Relaxed structures: FrHClBr

One point defect at a time was put into FrHClBr: Br vacancy; Fr vacancy. The perfect cell has 32 atoms. Its lattice was held, and the atoms relaxed.

FrHClBr (Pm), relaxed in r2SCAN:
{"group": "Pm", "cell": {"a": 5.65, "b": 4.881, "c": 5.804, "beta": 102.85}, "sites": [["Br", "1b", 0.4988, 0.5, 0.0508], ["Cl", "1b", 0.9677, 0.5, 0.5105], ["Fr", "1a", 0.994, 0, 0.005], ["H", "1b", 0.7543, 0.5, 0.3306]]}

FrHClBr (Pm), relaxed in PBEsol:
{"group": "Pm", "cell": {"a": 5.621, "b": 4.775, "c": 5.651, "beta": 102.82}, "sites": [["Br", "1b", 0.5003, 0.5, 0.0501], ["Cl", "1b", 0.9704, 0.5, 0.5139], ["Fr", "1a", 0.9971, 0, 0.0077], ["H", "1b", 0.7468, 0.5, 0.3251]]}

FrHClBr (Pm), relaxed in r2SCAN+D3(BJ)-ATM:
{"group": "Pm", "cell": {"a": 5.609, "b": 4.854, "c": 5.711, "beta": 102.57}, "sites": [["Br", "1b", 0.4975, 0.5, 0.0494], ["Cl", "1b", 0.9698, 0.5, 0.5115], ["Fr", "1a", 0.9936, 0, 0.0055], ["H", "1b", 0.7538, 0.5, 0.3303]]}

A neutral Br vacancy in FrHClBr (Pm), 32-atom cell, spin-polarized, relaxed in r2SCAN:
31
Lattice="-11.3001 0 0.0554 -2.5261 0 11.3298 4.387 9.7622 5.6372" pbc="T T T"
Fr -5.653 0.05 0.269
H -1.657 2.441 1.939
Cl -6.889 2.441 2.607
Cl -0.64 2.441 2.921
Fr -6.961 0.137 5.454
Fr -6.961 4.744 5.454
Fr -1.247 4.903 5.712
Br -4.158 7.317 5.828
Fr -6.947 9.717 5.785
Br 1.553 7.32 6.038
Br -9.825 2.441 6.164
Br -4.062 2.441 6.195
H -3.162 7.255 7.446
H -8.698 2.441 7.744
H -2.95 2.441 7.705
H -8.591 7.245 7.669
Cl -2.229 7.222 8.514
Cl -7.6 7.225 8.646
Cl -7.725 2.441 8.744
Cl -1.941 2.441 8.722
Fr -2.56 4.926 11.422
Fr -8.161 9.74 11.405
Br 0.229 7.326 11.465
Fr -8.179 4.831 11.599
Br -5.328 2.441 11.748
Br -5.36 7.323 11.731
H -10.781 2.441 12.282
H 1.225 7.388 13.083
H -4.204 7.399 13.306
Cl -9.143 7.422 14.206
Cl -3.213 7.418 14.284

A neutral Br vacancy in FrHClBr (Pm), 32-atom cell, spin-polarized, relaxed in PBEsol:
31
Lattice="-11.2416 0 0.0251 -2.4841 0 11.0254 4.3787 9.5508 5.5002" pbc="T T T"
Fr -5.636 0.059 0.234
H -1.743 2.388 1.787
Cl -6.666 2.388 2.651
Cl -0.705 2.388 2.82
Fr -6.889 0.115 5.383
Fr -6.889 4.661 5.383
Fr -1.236 4.799 5.559
Fr -6.91 9.494 5.616
Br -4.119 7.171 5.763
Br 1.538 7.168 5.804
Br -9.767 2.388 5.9
Br -4.022 2.388 6.009
H -3.104 7.124 7.278
H -8.719 2.388 7.431
H -8.643 7.103 7.362
H -2.956 2.388 7.468
Cl -2.09 7.094 8.336
Cl -7.634 7.081 8.391
Cl -7.713 2.388 8.466
Cl -1.904 2.388 8.508
Fr -2.531 4.832 11.116
Fr -8.099 9.527 11.085
Br -5.282 2.388 11.328
Fr -8.121 4.716 11.259
Br -5.325 7.158 11.33
Br 0.259 7.155 11.263
H -10.276 2.388 12.044
H 1.275 7.202 12.779
H -4.264 7.223 12.862
Cl -8.953 7.232 13.861
Cl -3.255 7.245 13.891

A neutral Br vacancy in FrHClBr (Pm), 32-atom cell, spin-polarized, relaxed in r2SCAN+D3(BJ)-ATM:
31
Lattice="-11.2172 0 0.0162 -2.4691 0 11.1522 4.374 9.7071 5.568" pbc="T T T"
Fr -5.596 0.036 0.274
H -1.582 2.427 1.99
Cl -7.016 2.427 2.487
Cl -0.524 2.427 2.93
Fr -6.917 0.129 5.331
Fr -6.917 4.725 5.331
Br -4.1 7.27 5.514
Fr -1.185 4.893 5.638
Fr -6.843 9.692 5.686
Br -4.013 2.427 5.936
Br 1.59 7.294 6.131
Br -9.729 2.427 6.156
H -3.243 7.2 7.197
H -2.969 2.427 7.481
H -8.363 7.194 7.619
H -8.519 2.427 7.662
Cl -2.392 7.162 8.337
Cl -1.993 2.427 8.537
Cl -7.305 7.157 8.529
Cl -7.499 2.427 8.617
Br 0.274 7.291 11.082
Fr -8.028 9.668 11.222
Fr -2.469 4.869 11.254
Fr -8.065 4.817 11.426
Br -5.253 2.427 11.671
Br -5.253 7.267 11.715
H -10.904 2.427 12.029
H 1.131 7.361 12.765
H -3.989 7.366 13.187
Cl -9.235 7.399 13.921
Cl -2.931 7.403 14.097

A neutral Fr vacancy in FrHClBr (Pm), 32-atom cell, spin-polarized, relaxed in r2SCAN:
{"group": "Cm", "cell": {"a": 14.286, "b": 19.524, "c": 11.3, "beta": 127.61}, "sites": [["Br", "4b", 0.4613, 0.3738, 0.2014], ["Br", "4b", 0.4739, 0.1263, 0.2248], ["Br", "4b", 0.4835, 0.3725, 0.7354], ["Br", "4b", 0.4837, 0.128, 0.7256], ["Cl", "4b", 0.2393, 0.3739, 0.2309], ["Cl", "4b", 0.245, 0.3717, 0.7242], ["Cl", "4b", 0.2454, 0.1262, 0.2353], ["Cl", "4b", 0.2514, 0.1255, 0.7349], ["Fr", "2a", 0.0001, 0, 0.9918], ["Fr", "2a", 0.0014, 0.5, 0.4962], ["Fr", "2a", 0.4976, 0, 0.9936], ["Fr", "4b", 0.4987, 0.2482, 0.9939], ["Fr", "4b", 0.4998, 0.2579, 0.4917], ["H", "4b", 0.3224, 0.3772, 0.208], ["H", "4b", 0.3326, 0.1266, 0.216], ["H", "4b", 0.3355, 0.1267, 0.7136], ["H", "4b", 0.3363, 0.3728, 0.7121]]}

A neutral Fr vacancy in FrHClBr (Pm), 32-atom cell, spin-polarized, relaxed in PBEsol:
{"group": "Cm", "cell": {"a": 14.061, "b": 19.102, "c": 11.242, "beta": 128.4}, "sites": [["Br", "4b", 0.0186, 0.3724, 0.2752], ["Br", "4b", 0.0213, 0.1273, 0.2657], ["Br", "4b", 0.0237, 0.3739, 0.7722], ["Br", "4b", 0.0355, 0.127, 0.7942], ["Cl", "4b", 0.2493, 0.3745, 0.2639], ["Cl", "4b", 0.2553, 0.3742, 0.7669], ["Cl", "4b", 0.2588, 0.1281, 0.2744], ["Cl", "4b", 0.2614, 0.1268, 0.7744], ["Fr", "2a", 0.0011, 0.5, 0.5039], ["Fr", "2a", 0.0021, 0.5, 0.0051], ["Fr", "2a", 0.0037, 0, 0.0077], ["Fr", "4b", 0.003, 0.2416, 0.5076], ["Fr", "4b", 0.003, 0.2514, 0.0062], ["H", "4b", 0.1618, 0.3733, 0.2868], ["H", "4b", 0.1623, 0.1272, 0.2872], ["H", "4b", 0.1629, 0.3737, 0.7851], ["H", "4b", 0.1713, 0.1234, 0.7935]]}
